Relaxed structures from a DFT study of a free-standing (010) film of 6 cation layers cut from antipolar orthorhombic (Pbca) HfO2; indexed on a 10.0 × 5.2 × 5.0 Å cell, with 5 H2O taken up on each face per 50 Å² cell

They can include metastable forms, forms that only their symmetry keeps from distorting, and reference structures, such as a clean host or a free molecule. Many lattices were held, and may come from another functional. Learned potentials proposed many of the starting structures, and made any amorphous part.

A film (20 H, 24 Hf and 58 O atoms), relaxed in r2SCAN+rVV10:
102
Lattice="5.0416 0 0 0 9.9764 0 0 0 34.7" pbc="T T F"
H 1.085 8.59 6.976
O 1.182 7.806 7.522
H 2.14 7.803 7.851
H 3.908 3.159 7.981
H 4.253 7.659 8.207
O 3.457 7.831 8.726
O 4.272 2.848 8.812
H 0.447 5.085 8.803
H 2.01 9.945 8.817
H 4.449 1.083 9.159
H 3.117 6.041 9.186
H 1.472 3.051 9.327
H 0.85 7.964 9.263
O 4.995 0.347 9.51
O 2.543 5.315 9.502
O 2.456 0.179 9.639
O 0.029 5.254 9.65
O 1.808 2.907 10.222
O 0.714 7.911 10.233
Hf 3.774 3.838 10.555
Hf 3.797 8.822 10.559
Hf 1.19 1.073 11.058
Hf 1.324 6.078 11.073
O 4.356 2.106 11.475
O 3.195 7.092 11.478
O 0.001 4.745 12.07
O 2.517 9.734 12.071
O 2.544 4.729 12.19
O 5.01 9.711 12.182
O 1.848 2.081 12.785
O 0.663 7.072 12.794
Hf 3.742 1.151 13.242
Hf 3.813 6.135 13.247
Hf 1.225 3.828 13.622
Hf 1.293 8.82 13.624
O 4.382 2.894 14.091
O 3.173 7.88 14.093
O 0.01 0.23 14.668
O 2.506 5.217 14.673
O 2.531 0.233 14.799
O 5.028 5.22 14.799
O 1.861 2.898 15.395
O 0.656 7.888 15.397
Hf 3.751 3.836 15.859
Hf 3.807 8.825 15.858
Hf 1.228 1.146 16.226
Hf 1.288 6.135 16.226
O 4.383 2.084 16.692
O 3.176 7.074 16.694
O 0.01 4.753 17.286
O 2.507 9.741 17.285
O 2.531 4.753 17.408
O 5.028 9.741 17.407
O 1.862 2.085 17.999
O 0.655 7.072 18.001
Hf 3.749 1.147 18.467
Hf 3.809 6.134 18.468
Hf 1.23 3.836 18.835
Hf 1.287 8.824 18.834
O 4.381 2.9 19.296
O 3.176 7.886 19.298
O 0.01 0.232 19.894
O 2.507 5.221 19.895
O 2.531 0.229 20.02
O 5.028 5.218 20.026
O 1.865 2.892 20.6
O 0.655 7.882 20.602
Hf 3.745 3.831 21.069
Hf 3.812 8.816 21.071
Hf 1.224 1.147 21.446
Hf 1.295 6.139 21.452
O 4.374 2.084 21.899
O 3.19 7.069 21.908
O 0.027 4.723 22.511
O 2.493 9.717 22.503
O 2.52 4.745 22.622
O 5.036 9.733 22.624
O 1.842 2.104 23.215
O 0.682 7.094 23.218
Hf 3.713 1.09 23.62
Hf 3.847 6.062 23.635
Hf 1.24 3.834 24.134
Hf 1.264 8.826 24.138
O 4.323 2.923 24.46
O 3.229 7.895 24.472
O 5.008 0.266 25.043
O 2.582 5.167 25.054
O 2.494 0.327 25.191
O 0.043 5.335 25.184
H 4.187 2.975 25.429
H 3.565 8.04 25.366
H 1.92 1.053 25.507
H 0.588 6.071 25.535
H 4.593 0.1 25.892
H 3.028 4.956 25.876
O 0.765 7.836 25.882
O 1.579 2.842 25.968
H 0.783 2.67 26.486
H 1.132 8.146 26.713
H 2.896 2.809 26.842
O 3.854 2.809 27.172
H 3.949 3.589 27.724

A film (20 H, 24 Hf and 58 O atoms), relaxed in r2SCAN+rVV10:
102
Lattice="5.0416 0 0 0 9.9764 0 0 0 34.4" pbc="T T F"
H 1.473 1.772 7.016
O 1.361 2.709 7.203
H 0.409 2.783 7.533
H 3.22 8.215 7.648
H 3.358 2.98 7.765
O 4.102 2.883 8.374
O 3.533 7.785 8.445
H 0.511 4.965 8.45
H 1.691 9.73 8.684
H 4.369 1.123 8.836
H 3.125 6.095 8.801
H 1.728 2.873 8.891
H 0.437 7.674 8.899
O 2.381 0.16 9.222
O 4.932 0.4 9.187
O 2.59 5.361 9.179
O 0.091 5.183 9.286
O 0.665 7.877 9.822
O 1.837 2.905 9.871
Hf 3.772 3.865 10.207
Hf 3.754 8.849 10.212
Hf 1.186 1.115 10.722
Hf 1.335 6.084 10.711
O 4.373 2.136 11.141
O 3.175 7.129 11.147
O 0.001 4.773 11.723
O 2.508 9.767 11.719
O 2.55 4.738 11.837
O 5.009 9.724 11.83
O 1.848 2.102 12.448
O 0.666 7.094 12.438
Hf 3.745 1.171 12.897
Hf 3.815 6.161 12.896
Hf 1.224 3.853 13.276
Hf 1.288 8.837 13.276
O 4.383 2.914 13.747
O 3.173 7.905 13.747
O 0.01 0.251 14.321
O 2.506 5.241 14.322
O 2.53 0.255 14.451
O 5.027 5.242 14.452
O 1.86 2.923 15.049
O 0.653 7.908 15.048
Hf 3.75 3.858 15.511
Hf 3.806 8.847 15.511
Hf 1.229 1.17 15.877
Hf 1.288 6.157 15.878
O 4.383 2.107 16.345
O 3.174 7.096 16.346
O 0.009 4.775 16.939
O 2.507 9.763 16.938
O 2.53 4.775 17.06
O 5.028 9.764 17.059
O 1.863 2.108 17.652
O 0.654 7.095 17.652
Hf 3.749 1.168 18.119
Hf 3.809 6.157 18.119
Hf 1.23 3.858 18.487
Hf 1.286 8.846 18.486
O 4.382 2.921 18.949
O 3.176 7.908 18.951
O 0.01 0.253 19.547
O 2.507 5.242 19.546
O 2.531 0.251 19.672
O 5.028 5.24 19.677
O 1.865 2.913 20.253
O 0.655 7.903 20.254
Hf 3.745 3.852 20.721
Hf 3.812 8.838 20.723
Hf 1.225 1.168 21.098
Hf 1.296 6.161 21.103
O 4.374 2.105 21.551
O 3.191 7.089 21.559
O 0.028 4.744 22.163
O 2.494 9.738 22.155
O 2.521 4.767 22.274
O 5.037 9.755 22.276
O 1.843 2.125 22.867
O 0.682 7.115 22.87
Hf 3.713 1.111 23.273
Hf 3.848 6.083 23.287
Hf 1.242 3.855 23.786
Hf 1.263 8.847 23.791
O 4.323 2.944 24.112
O 3.229 7.916 24.122
O 5.008 0.288 24.697
O 2.582 5.188 24.708
O 2.495 0.347 24.845
O 0.043 5.356 24.835
H 3.565 8.061 25.017
H 4.188 2.997 25.081
H 1.921 1.073 25.16
H 0.589 6.092 25.187
H 4.59 0.121 25.544
H 3.033 4.976 25.527
O 0.766 7.856 25.534
O 1.579 2.863 25.618
H 0.783 2.692 26.136
H 1.132 8.163 26.366
H 2.893 2.829 26.492
O 3.851 2.829 26.824
H 3.945 3.604 27.384

A film (20 H, 24 Hf and 58 O atoms), relaxed in r2SCAN+rVV10:
102
Lattice="5.0416 0 0 0 9.9764 0 0 0 34.5" pbc="T T F"
H 1.096 8.607 6.99
O 1.191 7.827 7.543
H 2.149 7.824 7.872
H 3.911 3.175 7.998
H 4.261 7.683 8.226
O 3.465 7.851 8.746
O 4.279 2.869 8.83
H 0.451 5.109 8.82
H 2.014 9.965 8.837
H 4.456 1.104 9.178
H 3.124 6.062 9.205
H 1.477 3.074 9.348
H 0.857 7.986 9.284
O 5.002 0.368 9.529
O 2.55 5.336 9.521
O 2.463 0.201 9.657
O 0.036 5.276 9.668
O 1.815 2.928 10.241
O 0.721 7.933 10.254
Hf 3.781 3.859 10.573
Hf 3.803 8.843 10.579
Hf 1.197 1.094 11.077
Hf 1.331 6.099 11.092
O 4.363 2.127 11.494
O 3.202 7.113 11.497
O 0.008 4.766 12.088
O 2.524 9.755 12.09
O 2.551 4.75 12.209
O 5.017 9.732 12.201
O 1.855 2.101 12.804
O 0.67 7.092 12.814
Hf 3.749 1.172 13.261
Hf 3.82 6.156 13.266
Hf 1.232 3.849 13.641
Hf 1.3 8.84 13.643
O 4.389 2.915 14.11
O 3.179 7.901 14.111
O 0.017 0.251 14.687
O 2.514 5.238 14.692
O 2.538 0.253 14.817
O 5.035 5.241 14.817
O 1.869 2.918 15.413
O 0.662 7.909 15.415
Hf 3.758 3.857 15.877
Hf 3.815 8.845 15.876
Hf 1.236 1.167 16.244
Hf 1.295 6.156 16.244
O 4.391 2.106 16.711
O 3.182 7.095 16.712
O 0.017 4.774 17.303
O 2.515 9.762 17.305
O 2.538 4.774 17.426
O 5.035 9.762 17.424
O 1.87 2.106 18.017
O 0.661 7.094 18.017
Hf 3.757 1.168 18.485
Hf 3.817 6.155 18.485
Hf 1.238 3.857 18.853
Hf 1.293 8.845 18.852
O 4.39 2.921 19.315
O 3.182 7.906 19.316
O 0.017 0.252 19.911
O 2.516 5.24 19.914
O 2.539 0.249 20.043
O 5.036 5.239 20.04
O 1.871 2.913 20.616
O 0.661 7.902 20.616
Hf 3.755 3.85 21.088
Hf 3.818 8.833 21.087
Hf 1.233 1.17 21.464
Hf 1.303 6.158 21.468
O 4.377 2.099 21.915
O 3.197 7.089 21.925
O 0.039 4.735 22.523
O 2.497 9.719 22.533
O 5.038 9.765 22.643
O 2.529 4.772 22.652
O 1.862 2.134 23.216
O 0.66 7.13 23.212
Hf 3.715 1.109 23.639
Hf 3.87 6.08 23.65
Hf 1.279 3.859 24.17
Hf 1.242 8.848 24.152
O 4.385 2.898 24.489
O 3.187 7.863 24.544
O 4.912 0.157 25.134
O 2.655 5.15 25.106
O 2.424 0.391 25.175
O 0.101 5.368 25.175
H 1.874 1.121 25.535
H 4.232 2.906 25.459
H 2.963 7.667 25.469
H 0.627 6.106 25.561
H 4.225 9.754 25.695
H 3.165 4.958 25.898
O 1.022 7.78 25.919
O 1.553 2.843 25.987
H 2.332 3.055 26.516
H 0.687 8.203 26.71
H 0.195 2.923 26.928
O 4.279 2.904 27.226
H 4.142 1.995 27.51
